Relaxed structures from a DFT study of an O vacancy in a stack of amorphous ZrO2 between TiN(001) electrodes with 5.2 more O per nm²

They can include metastable forms and reference structures, such as a clean host or a free molecule. Learned potentials proposed many of the starting structures, and made any amorphous part.

A periodic cell (N65O117Ti65Zr52), relaxed in r2SCAN:
299
Lattice="10.79 0 0 0 10.79 0 -0.3467 -0.4592 28.3002" pbc="T T T"
Ti 5.051 5.857 0.011
Ti 2.504 7.537 0.013
Ti 6.7 8.283 0.012
N 10.404 0.427 0.077
N 7.935 2.08 0.093
N 1.297 2.951 0.117
N 5.46 3.754 0.131
N 9.615 4.564 0.127
N 2.936 5.465 0.094
N 7.111 6.238 0.114
N 0.462 7.161 0.069
N 8.775 8.732 0.111
Ti 4.198 9.948 0.148
N 6.264 10.388 0.094
N 3.775 1.273 0.202
N 4.594 7.901 0.224
N 2.14 9.536 0.238
N 8.358 0.024 2.132
Ti 10.431 0.423 2.145
N 5.863 1.68 2.146
N 10.015 2.507 2.119
N 3.36 3.354 2.129
N 0.873 5.016 2.13
N 9.187 6.664 2.136
N 1.7 0.856 2.166
Ti 3.747 1.291 2.218
Ti 7.964 2.094 2.174
Ti 1.266 2.917 2.189
Ti 5.471 3.763 2.198
N 7.53 4.166 2.161
Ti 9.597 4.575 2.152
Ti 2.938 5.415 2.198
N 5.029 5.825 2.154
Ti 7.121 6.239 2.207
Ti 0.452 7.106 2.162
N 2.524 7.495 2.156
Ti 4.598 7.882 2.237
N 6.699 8.321 2.16
Ti 8.813 8.767 2.163
N 0.047 9.163 2.202
Ti 2.06 9.582 2.239
N 4.197 9.985 2.213
Ti 6.311 10.399 2.215
Ti 9.195 6.669 4.232
Ti 8.345 0.018 4.287
N 10.426 0.442 4.284
Ti 1.714 0.85 4.347
N 3.781 1.27 4.318
Ti 5.852 1.692 4.282
N 7.937 2.099 4.287
Ti 10.014 2.513 4.269
N 1.291 2.932 4.312
Ti 3.356 3.339 4.298
N 5.444 3.758 4.295
Ti 7.534 4.18 4.305
N 9.597 4.593 4.325
Ti 0.861 5.017 4.288
N 2.946 5.419 4.298
Ti 5.041 5.824 4.274
N 7.116 6.247 4.317
N 0.457 7.084 4.31
Ti 2.51 7.497 4.306
N 4.618 7.908 4.321
Ti 6.713 8.315 4.271
N 8.762 8.738 4.284
Ti 0.032 9.147 4.35
N 2.122 9.573 4.336
Ti 4.211 9.998 4.283
N 6.278 10.399 4.301
O 9.18 6.72 6.279
N 8.342 0.021 6.43
Ti 10.43 0.477 6.403
Ti 3.801 1.243 6.41
N 5.861 1.683 6.439
Ti 7.951 2.079 6.39
N 10.017 2.492 6.385
Ti 1.29 2.941 6.413
Ti 5.437 3.744 6.383
N 7.487 4.151 6.408
N 0.899 5.019 6.413
Ti 2.974 5.427 6.399
N 5.03 5.832 6.423
Ti 7.009 6.26 6.44
Ti 4.62 7.94 6.415
N 6.689 8.325 6.43
Ti 8.722 8.807 6.395
Ti 2.163 9.574 6.414
N 4.198 9.987 6.429
Ti 6.241 10.378 6.4
N 1.722 0.853 6.476
N 3.368 3.337 6.457
Ti 9.606 4.53 6.511
Ti 0.522 7.049 6.456
N 2.531 7.5 6.47
N 0.048 9.14 6.459
N 9.037 5.109 8.322
N 10.41 0.409 8.435
N 4.612 7.905 8.44
N 8.736 8.779 8.446
N 6.258 10.427 8.447
N 3.824 1.25 8.508
N 7.976 2.096 8.491
N 5.416 3.763 8.465
N 10.07 4.269 8.466
N 3.002 5.432 8.49
N 6.975 6.299 8.456
N 0.443 7.047 8.508
N 1.358 2.883 8.61
Ti -0.003 9.168 8.598
N 2.182 9.58 8.639
Ti 8.308 0.032 8.674
Ti 1.77 0.837 8.662
Ti 3.419 3.311 8.722
Ti 7.409 4.061 8.682
Ti 2.587 7.55 8.689
Ti 5.818 1.678 8.765
Ti 5.004 5.839 8.768
Ti 10.044 2.336 8.935
Ti 1.046 5.076 8.853
Ti 6.632 8.339 9.015
Ti 4.385 9.961 9.119
Ti 8.989 6.863 9.196
O 5.607 9.02 10.446
O 8.155 0.086 10.495
O 1.515 0.837 10.503
O 7.647 3.92 10.515
O 7.696 7.6 10.474
O 2.676 7.681 10.547
O -0.006 9.239 10.458
O 5.922 1.922 10.586
O 3.332 3.238 10.59
O 5.127 5.88 10.58
O 10.046 2.493 10.748
O 1.053 4.897 10.665
O 9.367 5.912 10.717
O 3.847 10.524 10.875
Zr 1.995 9.626 11.149
Zr 1.381 2.868 11.345
Zr 7.293 5.681 11.602
Zr 7.89 1.992 11.665
Zr 9.163 9.498 11.909
Zr 3.875 6.693 12.125
Zr 4.643 2.76 12.259
Zr 10.625 5.734 12.306
Zr 5.421 9.912 12.335
O 10.105 7.728 12.503
O 7.312 9.075 12.53
O 9.24 0.597 12.572
O 6.208 4.064 12.611
O 2.592 1.954 12.716
O 3.751 8.66 12.728
O 6.156 1.024 12.857
O 3.677 4.696 12.933
O 1.784 6.709 12.894
O 6.009 6.707 12.868
O 1.04 9.953 12.87
O 0.874 4.049 13.033
O 8.695 5.275 13.088
O 8.332 2.617 13.565
O 4.015 0.016 13.946
Zr 2.042 0.636 14.208
Zr 0.404 8.272 14.179
O 9.244 9.344 14.171
O 4.712 2.793 14.286
O 3.944 6.638 14.286
Zr 5.357 5.017 14.44
Zr 2.107 5.237 14.384
Zr 7.399 8.054 14.449
O 5.803 9.198 14.426
O 0.103 6.14 14.501
Zr 9.108 0.885 14.585
O 0.264 1.479 14.65
Zr 8.372 4.221 14.962
Zr 3.845 8.722 14.962
Zr 5.403 1.059 15.132
O 7.091 6.091 15.052
O 1.957 9.453 15.139
O 7.334 0.777 15.737
O 6.619 3.791 15.81
O 2.424 1.513 15.991
O 9.26 2.619 16.015
O 1.056 4.212 16.039
O 2.121 6.705 15.963
O -0.182 8.127 16.075
O 4.253 4.914 16.24
O 9.738 0.051 16.469
O 9.159 5.4 16.493
O 7.364 8.251 16.548
O 4.521 10.291 16.463
Zr 0.535 2.34 16.638
O 4.612 7.727 16.585
Zr 0.24 6.157 16.717
O 4.829 1.992 16.828
Zr 8.384 1.051 17.647
Zr 5.463 3.702 17.649
Zr 3.395 6.362 17.552
Zr 0.038 9.454 17.621
Zr 8.03 6.595 17.745
O 1.092 0.448 17.811
Zr 5.671 9.053 17.796
Zr 3.277 0.993 17.911
O 9.954 7.432 18.245
O 9.953 2.251 18.445
O 1.427 5.938 18.419
O 6.929 -0.137 18.476
O 1.887 2.658 18.501
O 7.208 2.665 18.459
O 6.566 5.425 18.549
O 1.787 8.755 18.495
O 4.009 4.811 18.724
O 4.442 10.297 19.018
O 9.626 10.363 19.042
O 4.417 7.63 19.052
O 7.131 7.969 19.116
O 4.439 2.257 19.198
O 9.209 5.289 19.192
Zr 0.41 1.228 19.72
O 2.355 0.42 19.946
Zr 2.913 3.685 20.023
Zr 8.173 3.742 19.977
Zr 0.045 6.531 19.976
Zr 3.026 9.065 20.028
Zr 5.93 0.923 20.174
Zr 5.885 6.698 20.433
Zr 8.197 9.379 20.506
O 7.997 0.713 20.761
O 9.995 8.223 20.756
O 6.443 2.76 20.985
O 1.64 7.664 21.011
O 6.203 9.762 20.985
O 1.294 2.585 21.107
O 1.723 5.111 21.087
O 9.518 2.885 21.227
O 7.217 5.122 21.227
O 4.532 5.324 21.34
O 0.209 0.246 21.595
O 10.013 5.588 21.639
O 7.276 7.597 21.618
O 4.363 7.836 21.6
O 3.685 2.953 21.701
O 4.669 0.667 21.826
Zr 2.642 1.112 22.002
O 2.739 9.79 21.988
Zr 2.868 6.359 22.338
Zr 0.488 8.953 22.333
Zr 5.563 3.806 22.434
Zr 0.29 4.049 22.411
Zr 9.042 1.149 22.504
O 8.897 9.754 22.45
Zr 5.008 9.571 22.66
Zr 8.259 6.223 22.756
O 7.735 2.398 23.501
O 9.989 7.65 23.55
O 1.92 7.767 23.573
O 10.403 2.508 23.677
O 6.697 5.121 23.727
O 2.126 1.83 23.841
O 1.475 5.152 23.78
O 9.535 4.953 24.035
O 3.981 5.697 23.973
O 6.616 9.943 23.963
O 1.056 10.11 24.012
O 4.886 2.881 24.063
O 7.527 7.409 24.3
O 3.951 -0.203 24.361
O 9.436 0.293 24.42
O 4.65 8.235 24.388
Zr 8.602 9.192 24.483
Zr 8.634 3.335 24.944
Zr 5.704 6.539 24.918
Zr 0.466 1.069 24.97
Zr 2.452 9.04 25.056
Zr 3.801 1.759 25.159
Zr -0.252 6.433 25.278
Zr 2.724 5.169 25.571
Zr 5.649 9.816 25.775
O 9.962 8.283 26.013
O 1.999 7.105 26.203
O 2.02 1.145 26.32
O 9.824 2.183 26.287
O 7.223 3.646 26.336
O 0.698 4.779 26.306
O 7.756 10.09 26.316
O 5.332 1.017 26.4
O 3.168 3.358 26.351
O 4.619 5.618 26.428
O 8.964 5.906 26.393
O 6.178 7.892 26.478
O 0.847 9.946 26.508
O 3.762 9.417 26.605
Ti -0.24 8.811 27.754
Ti 1.443 0.331 27.957
Ti 7.164 3.698 28.102
Ti 7.979 10.324 28.113
Ti 9.692 2.069 28.161
Ti 2.978 2.89 28.249
Ti 0.533 4.549 28.156
Ti 8.83 6.213 28.174
Ti 5.501 1.254 28.275

A periodic cell (N65O117Ti65Zr52), relaxed in r2SCAN:
299
Lattice="10.79 0 0 0 10.79 0 -0.3467 -0.4592 28.3002" pbc="T T T"
Ti 5.015 5.841 0.009
Ti 2.463 7.52 0.033
Ti 6.66 8.271 0.017
N 10.369 0.413 0.082
N 7.904 2.064 0.094
N 1.258 2.936 0.119
N 5.421 3.737 0.121
N 9.58 4.55 0.124
N 2.9 5.451 0.085
N 7.074 6.224 0.104
N 0.422 7.15 0.058
N 8.744 8.719 0.12
N 6.231 10.37 0.087
N 3.743 1.254 0.204
N 4.559 7.89 0.214
N 2.098 9.526 0.236
Ti 4.163 9.934 0.151
N 8.319 0.003 2.135
N 5.823 1.662 2.142
N 9.975 2.486 2.123
N 3.318 3.336 2.116
N 7.488 4.148 2.145
N 0.833 5.001 2.122
N 4.986 5.809 2.137
N 9.146 6.651 2.133
N 2.482 7.481 2.149
Ti 8.769 8.748 2.146
Ti 10.385 0.407 2.156
N 1.658 0.84 2.167
Ti 3.706 1.279 2.216
Ti 7.925 2.078 2.176
Ti 1.23 2.893 2.186
Ti 5.428 3.749 2.19
Ti 9.561 4.556 2.166
Ti 2.892 5.39 2.192
Ti 7.082 6.223 2.194
Ti 0.402 7.096 2.169
Ti 4.563 7.865 2.224
N 6.664 8.306 2.159
N 0.002 9.148 2.215
Ti 2.019 9.574 2.24
N 4.16 9.969 2.213
Ti 6.278 10.378 2.213
Ti 4.989 5.819 4.249
Ti 9.137 6.648 4.231
Ti 8.309 -0.007 4.29
N 10.378 0.417 4.308
N 3.734 1.251 4.315
Ti 5.813 1.661 4.268
N 7.894 2.073 4.282
Ti 9.971 2.491 4.279
N 1.243 2.911 4.296
Ti 3.311 3.314 4.293
N 5.398 3.739 4.272
Ti 7.495 4.155 4.288
N 9.551 4.571 4.287
Ti 0.811 5.001 4.289
N 2.899 5.402 4.276
N 7.068 6.223 4.286
N 0.411 7.068 4.309
Ti 2.472 7.493 4.29
N 4.574 7.893 4.311
Ti 6.674 8.304 4.265
N 8.722 8.713 4.349
N 2.075 9.557 4.341
Ti 4.17 9.979 4.281
N 6.239 10.381 4.319
Ti 1.661 0.824 4.355
Ti -0.018 9.131 4.364
Ti 5.382 3.718 6.339
O 9.13 6.612 6.295
N 8.288 0.015 6.423
Ti 3.753 1.236 6.41
N 5.805 1.681 6.409
Ti 7.883 2.063 6.368
N 9.959 2.499 6.443
Ti 1.239 2.918 6.387
N 3.309 3.317 6.441
N 7.468 4.146 6.406
Ti 9.565 4.496 6.406
N 0.828 4.988 6.44
Ti 2.917 5.405 6.357
N 4.976 5.806 6.387
Ti 6.969 6.222 6.375
Ti 0.498 7.057 6.444
N 2.504 7.486 6.439
Ti 4.588 7.919 6.425
N 6.633 8.285 6.37
Ti 2.13 9.567 6.42
N 4.162 9.974 6.438
Ti 10.349 0.436 6.456
N 1.661 0.84 6.484
N 0.02 9.136 6.481
Ti 6.205 10.389 6.454
Ti 8.651 8.757 6.598
N 5.354 3.741 8.428
N 9.544 4.585 8.432
N 2.889 5.391 8.44
N 7.003 6.108 8.364
N 4.569 7.86 8.407
N 10.321 0.416 8.48
N 3.749 1.27 8.497
N 7.874 2.131 8.475
N 0.578 7.026 8.472
N 9.171 8.186 8.484
N 6.143 10.586 8.465
N 1.233 2.914 8.581
Ti 7.412 4.082 8.613
N 8.103 9.023 8.554
Ti 1.653 0.86 8.652
Ti 3.318 3.307 8.677
Ti 0.896 5.04 8.733
Ti 4.925 5.706 8.692
Ti 2.562 7.469 8.7
Ti 0.122 9.121 8.67
N 2.179 9.577 8.652
Ti 8.224 0.208 8.826
Ti 5.74 1.765 8.8
Ti 9.968 2.541 8.831
Ti 6.487 8.075 9.143
Ti 4.34 10.015 9.068
Ti 8.912 6.376 9.179
O 4.795 5.807 10.434
O 7.468 7.179 10.443
O 1.481 0.837 10.515
O 7.631 4.11 10.463
O 5.591 8.973 10.466
O 0.023 9.231 10.545
O 8.143 0.254 10.636
O 5.909 2.049 10.617
O 10.003 2.613 10.643
O 3.272 3.226 10.566
O 0.995 4.858 10.589
O 2.605 7.698 10.556
O 9.502 6.107 10.841
O 3.891 10.567 10.831
Zr 2.073 9.654 11.176
Zr 1.362 2.847 11.31
Zr 7.879 2.159 11.749
Zr 7.441 5.659 11.869
Zr 9.377 9.705 12.045
Zr 3.819 6.682 12.066
Zr 4.612 2.74 12.238
Zr -0.028 5.696 12.334
Zr 5.546 9.861 12.313
O 7.514 9.037 12.437
O 9.409 0.851 12.588
O 6.289 4.021 12.578
O 5.768 6.589 12.623
O 2.65 1.883 12.696
O 3.763 8.698 12.68
O 6.194 0.986 12.812
O 9.054 4.727 12.913
O 9.955 7.717 12.872
O 1.025 9.9 12.899
O 1.063 4.025 13.014
O 3.721 4.657 12.958
O 1.79 6.73 12.98
O 8.085 2.534 13.775
O 4.121 -0.004 13.961
Zr 2.122 0.615 14.234
O 7.476 6.154 14.246
Zr 0.642 8.142 14.223
O 9.254 9.662 14.24
O 4.842 2.807 14.277
Zr 5.402 5.087 14.319
O 3.97 6.663 14.274
O 5.968 9.119 14.331
Zr 2.209 5.145 14.485
Zr 7.757 8.207 14.456
Zr 9.183 0.981 14.636
O 0.141 5.956 14.556
O 0.376 1.504 14.681
Zr 8.528 4.268 14.896
Zr 4.003 8.736 14.915
Zr 5.515 1.069 15.098
O 2.09 9.446 15.151
O 7.408 0.79 15.839
O 6.682 4.215 15.826
O 2.08 6.759 15.925
O 2.538 1.505 16
O 9.386 2.735 16.006
O 10.586 8.118 16.018
O 1.152 4.192 16.125
O 4.156 4.918 16.113
O 4.691 10.28 16.431
O 9.841 0.147 16.523
O 9.088 5.538 16.458
O 7.413 8.085 16.512
O 4.657 7.709 16.573
Zr 0.604 2.296 16.678
Zr 0.241 6.114 16.718
O 4.958 2.028 16.811
Zr 3.39 6.377 17.515
Zr 5.532 3.772 17.568
Zr 0.102 9.452 17.597
Zr 8.424 1.035 17.716
O 1.186 0.431 17.815
Zr 5.709 9.029 17.797
Zr 3.365 1.021 17.915
Zr 8.12 6.596 17.896
O 10.034 7.452 18.262
O 7.267 2.699 18.42
O 1.47 5.941 18.402
O 6.991 -0.179 18.514
O 10.024 2.235 18.465
O 1.964 2.639 18.509
O 1.84 8.74 18.474
O 4.049 4.806 18.64
O 6.624 5.407 18.656
O 4.446 7.616 19.041
O 4.488 10.283 18.999
O 9.7 10.331 19.042
O 7.152 7.992 19.13
O 4.492 2.248 19.204
O 9.296 5.271 19.184
Zr 0.477 1.204 19.73
O 2.415 0.403 19.958
Zr 2.987 3.691 20.02
Zr 8.182 3.748 19.987
Zr 0.124 6.531 19.999
Zr 3.064 9.059 20.026
Zr 5.96 0.912 20.193
Zr 5.905 6.685 20.45
Zr 8.23 9.383 20.517
O 8.048 0.73 20.728
O 10.021 8.208 20.776
O 6.476 2.756 20.981
O 1.679 7.673 21.001
O 6.24 9.77 21.017
O 1.341 2.584 21.099
O 1.756 5.116 21.055
O 9.538 2.903 21.237
O 7.259 5.11 21.264
O 4.558 5.294 21.304
O 0.245 0.241 21.597
O 10.061 5.6 21.645
O 7.315 7.586 21.605
O 4.396 7.82 21.6
O 3.723 2.952 21.706
O 4.707 0.673 21.839
Zr 2.68 1.11 22.013
O 2.787 9.786 21.993
Zr 2.895 6.344 22.336
Zr 0.502 8.945 22.345
Zr 0.316 4.038 22.404
Zr 9.063 1.165 22.506
Zr 5.607 3.789 22.455
O 8.907 9.769 22.451
Zr 5.018 9.566 22.675
Zr 8.296 6.229 22.773
O 7.74 2.409 23.488
O 1.939 7.756 23.549
O 10.001 7.66 23.57
O 10.413 2.508 23.675
O 1.524 5.121 23.747
O 2.131 1.819 23.842
O 6.733 5.107 23.753
O 9.563 4.957 24.038
O 4.014 5.682 23.952
O 6.615 9.945 23.977
O 1.065 10.1 24.015
O 4.907 2.862 24.066
O 7.529 7.417 24.291
O 3.952 -0.204 24.362
O 9.443 0.298 24.418
O 4.647 8.228 24.389
Zr 8.594 9.206 24.498
Zr 8.626 3.355 24.945
Zr 5.714 6.532 24.925
Zr 0.471 1.066 24.978
Zr 2.453 9.02 25.054
Zr 3.803 1.756 25.167
Zr -0.272 6.441 25.324
Zr 2.717 5.173 25.555
Zr 5.638 9.81 25.789
O 9.927 8.292 26.028
O 1.956 7.101 26.177
O 2.013 1.165 26.338
O 9.806 2.185 26.282
O 3.156 3.367 26.331
O 7.205 3.627 26.33
O 0.683 4.769 26.295
O 7.742 10.088 26.322
O 5.313 1.007 26.406
O 4.597 5.624 26.418
O 8.928 5.892 26.389
O 6.17 7.884 26.475
O 0.82 9.964 26.505
O 3.742 9.408 26.602
Ti -0.269 8.815 27.763
Ti 1.409 0.324 27.965
Ti 7.131 3.681 28.099
Ti 0.498 4.534 28.147
Ti 7.946 10.316 28.132
Ti 9.652 2.061 28.152
Ti 2.938 2.873 28.225
Ti 8.798 6.193 28.185
Ti 5.465 1.238 28.289

A periodic cell (N65O116Ti65Zr52), relaxed in r2SCAN:
298
Lattice="10.79 0 0 0 10.79 0 -0.3467 -0.4592 28.3002" pbc="T T T"
Ti 5.056 5.889 0.02
Ti 2.497 7.562 0.025
Ti 6.703 8.314 0.017
N 10.403 0.459 0.079
N 7.934 2.115 0.096
N 1.296 2.983 0.118
N 5.464 3.785 0.134
N 9.616 4.595 0.134
N 2.938 5.496 0.095
N 7.109 6.268 0.126
N 0.461 7.188 0.074
N 8.775 8.764 0.117
N 6.261 10.415 0.092
N 3.776 1.303 0.199
N 4.597 7.932 0.227
N 2.139 9.568 0.24
Ti 4.199 9.977 0.152
N 8.357 0.058 2.125
Ti 10.428 0.459 2.149
N 5.862 1.712 2.147
N 10.011 2.536 2.118
N 3.363 3.385 2.129
N 0.873 5.047 2.134
N 1.702 0.888 2.162
Ti 3.748 1.327 2.215
Ti 7.964 2.126 2.174
Ti 1.266 2.945 2.189
Ti 5.474 3.801 2.199
N 7.527 4.199 2.169
Ti 9.592 4.605 2.174
Ti 2.939 5.445 2.203
N 5.025 5.857 2.158
Ti 7.113 6.276 2.222
N 9.185 6.698 2.159
Ti 0.455 7.135 2.184
N 2.526 7.525 2.156
Ti 4.598 7.905 2.236
N 6.696 8.354 2.167
Ti 8.817 8.8 2.172
N 0.047 9.196 2.202
Ti 2.06 9.613 2.238
N 4.197 10.015 2.217
Ti 6.31 10.427 2.214
Ti 9.19 6.69 4.242
Ti 8.328 0.053 4.269
N 10.425 0.477 4.274
Ti 1.73 0.877 4.338
N 3.783 1.298 4.318
Ti 5.84 1.724 4.276
N 7.934 2.137 4.283
Ti 10.021 2.569 4.265
N 1.293 2.962 4.296
Ti 3.356 3.358 4.289
N 5.445 3.793 4.308
Ti 7.537 4.208 4.309
N 9.591 4.624 4.299
Ti 0.851 5.048 4.299
N 2.943 5.449 4.292
Ti 5.046 5.856 4.276
N 7.113 6.281 4.313
N 0.452 7.114 4.308
Ti 2.504 7.538 4.296
N 4.619 7.936 4.333
Ti 6.714 8.361 4.275
N 8.767 8.774 4.28
Ti 0.032 9.177 4.346
N 2.124 9.605 4.336
Ti 4.224 10.031 4.281
N 6.277 10.435 4.304
N 8.337 0.08 6.41
Ti 10.428 0.521 6.377
Ti 3.814 1.285 6.423
N 5.856 1.718 6.433
Ti 7.914 2.123 6.391
N 10.011 2.546 6.413
Ti 1.29 2.974 6.38
N 3.361 3.365 6.444
Ti 5.456 3.802 6.428
Ti 9.602 4.499 6.45
N 0.848 5.041 6.44
Ti 2.954 5.447 6.391
N 5.035 5.864 6.447
Ti 7.004 6.302 6.369
Ti 0.544 7.11 6.41
N 6.708 8.356 6.418
Ti 8.739 8.904 6.382
N 0.053 9.19 6.448
Ti 2.16 9.605 6.421
N 4.205 10.01 6.439
Ti 6.246 10.392 6.424
N 1.725 0.889 6.463
N 7.529 4.231 6.468
N 2.527 7.529 6.456
Ti 4.624 7.953 6.479
N 10.401 0.501 8.428
N 5.396 3.76 8.445
N 9.603 4.567 8.436
N 2.837 5.435 8.417
N 7.431 6.438 8.388
N 8.821 8.88 8.366
N 6.284 10.438 8.449
N 3.82 1.293 8.48
N 7.943 2.142 8.467
N 0.418 7.107 8.494
N 4.58 7.866 8.459
Ti 1.743 0.866 8.641
N 1.279 2.941 8.562
Ti -0.003 9.265 8.584
N 2.178 9.604 8.605
Ti 8.338 0.129 8.67
Ti 3.344 3.318 8.719
Ti 7.568 4.196 8.741
Ti 0.883 5.016 8.744
Ti 2.48 7.538 8.693
Ti 5.8 1.765 8.774
Ti 4.843 5.789 8.847
Ti 10.024 2.522 8.855
Ti 9.271 6.833 9.119
Ti 6.895 8.351 9.098
Ti 4.461 9.883 9.114
N 6.739 5.954 9.521
O 8.137 7.967 10.446
O 5.708 8.964 10.439
O 0.01 9.27 10.445
O 8.131 0.108 10.475
O 1.542 0.84 10.479
O 4.391 5.582 10.504
O 2.534 7.703 10.545
O 5.855 1.931 10.588
O 3.267 3.165 10.574
O 7.745 3.746 10.577
O 0.992 4.867 10.588
O 10.121 2.507 10.658
O 9.351 5.921 10.711
O 3.902 10.464 10.827
Zr 2.005 9.652 11.143
Zr 1.352 2.849 11.333
Zr 7.341 5.516 11.642
Zr 7.818 1.919 11.707
Zr 9.154 9.407 11.857
Zr 3.741 6.637 12.104
Zr 4.59 2.685 12.263
Zr -0.141 5.689 12.274
Zr 5.437 9.795 12.336
O 5.773 6.542 12.436
O 9.226 0.546 12.546
O 10.099 7.68 12.544
O 6.211 3.981 12.581
O 7.325 8.982 12.602
O 2.596 1.881 12.713
O 3.726 8.642 12.705
O 6.135 0.928 12.815
O 1.065 9.911 12.885
O 0.922 4.018 13.018
O 3.641 4.594 13.019
O 8.87 4.983 13
O 1.751 6.678 12.974
O 8.242 2.513 13.634
O 4.018 -0.044 13.963
Zr 2.053 0.583 14.216
Zr 0.446 8.205 14.192
O 9.297 9.35 14.206
O 4.797 2.716 14.288
O 3.988 6.619 14.284
Zr 5.35 5.005 14.361
Zr 2.098 5.155 14.433
O 0.065 6.062 14.537
O 7.175 6.156 14.544
O 5.824 9.161 14.467
Zr 9.143 0.85 14.563
O 0.287 1.473 14.63
Zr 7.543 8.147 14.567
Zr 8.437 4.205 14.919
Zr 3.866 8.674 14.952
Zr 5.429 0.97 15.124
O 1.971 9.405 15.164
O 7.37 0.696 15.744
O 6.649 3.988 15.814
O 2.443 1.483 15.998
O 9.279 2.625 16.008
O 2.097 6.673 15.958
O 1.032 4.171 16.07
O -0.189 8.09 16.085
O 4.222 4.879 16.205
O 9.805 0.068 16.478
O 9.054 5.49 16.466
O 4.524 10.262 16.496
Zr 0.535 2.27 16.646
O 4.607 7.693 16.601
O 7.363 8.14 16.622
Zr 0.213 6.111 16.719
O 4.899 1.968 16.813
Zr 3.384 6.332 17.543
Zr 8.396 1.01 17.649
Zr 5.488 3.702 17.607
Zr 0.077 9.427 17.623
O 1.132 0.416 17.831
Zr 5.665 9.006 17.823
Zr 3.313 0.972 17.904
Zr 8.098 6.564 17.919
O 10.002 7.421 18.29
O 9.974 2.207 18.439
O 7.233 2.638 18.43
O 1.441 5.906 18.416
O 6.945 -0.18 18.479
O 1.904 2.633 18.507
O 1.814 8.724 18.512
O 4.042 4.794 18.712
O 6.618 5.356 18.652
O 4.463 10.272 19.042
O 9.644 10.319 19.036
O 4.433 7.599 19.07
O 4.455 2.232 19.185
O 9.279 5.247 19.203
O 7.133 7.956 19.175
Zr 0.436 1.212 19.73
O 2.378 0.401 19.966
Zr 2.94 3.66 20.009
Zr 8.163 3.715 19.973
Zr 0.111 6.512 20.007
Zr 3.046 9.049 20.048
Zr 5.946 0.9 20.165
Zr 5.886 6.673 20.479
Zr 8.217 9.367 20.523
O 8.019 0.707 20.743
O 10.004 8.193 20.787
O 6.456 2.749 20.959
O 1.66 7.656 21.031
O 6.228 9.759 21.008
O 1.319 2.574 21.113
O 1.753 5.104 21.075
O 9.536 2.875 21.215
O 7.262 5.097 21.266
O 4.565 5.307 21.379
O 0.209 0.234 21.596
O 4.373 7.827 21.616
O 3.715 2.942 21.692
O 10.053 5.582 21.663
O 7.271 7.581 21.657
O 4.699 0.665 21.831
Zr 2.675 1.108 22.01
O 2.764 9.785 22.011
Zr 0.49 8.944 22.348
Zr 0.319 4.031 22.413
Zr 2.883 6.341 22.357
Zr 9.049 1.152 22.494
Zr 5.611 3.776 22.45
O 8.905 9.754 22.462
Zr 5.023 9.57 22.671
Zr 8.286 6.22 22.778
O 7.717 2.422 23.462
O 9.998 7.653 23.569
O 1.924 7.757 23.582
O 10.394 2.511 23.672
O 2.121 1.832 23.838
O 1.513 5.126 23.771
O 6.718 5.117 23.755
O 3.996 5.72 23.995
O 6.623 9.953 23.977
O 1.051 10.105 24.022
O 4.884 2.886 24.071
O 9.55 4.961 24.069
O 7.541 7.415 24.317
O 3.957 -0.183 24.363
O 9.424 0.316 24.42
O 4.652 8.252 24.402
Zr 8.601 9.206 24.498
Zr 8.619 3.341 24.927
Zr 5.718 6.551 24.93
Zr 0.464 1.072 24.97
Zr 2.467 9.043 25.052
Zr 3.792 1.772 25.173
Zr -0.253 6.459 25.307
Zr 2.734 5.189 25.583
Zr 5.651 9.84 25.787
O 9.962 8.314 26.023
O 1.997 7.129 26.207
O 2.01 1.176 26.321
O 9.819 2.208 26.283
O 7.233 3.673 26.338
O 0.701 4.807 26.313
O 7.758 10.117 26.323
O 5.334 1.043 26.402
O 3.172 3.38 26.356
O 4.628 5.64 26.438
O 8.954 5.949 26.41
O 6.184 7.915 26.484
O 0.84 9.98 26.514
O 3.76 9.444 26.607
Ti -0.24 8.849 27.763
Ti 1.442 0.363 27.961
Ti 7.979 -0.438 28.124
Ti 7.17 3.73 28.105
Ti 9.691 2.105 28.152
Ti 0.526 4.579 28.16
Ti 8.835 6.243 28.185
Ti 5.499 1.287 28.28
Ti 2.976 2.927 28.262
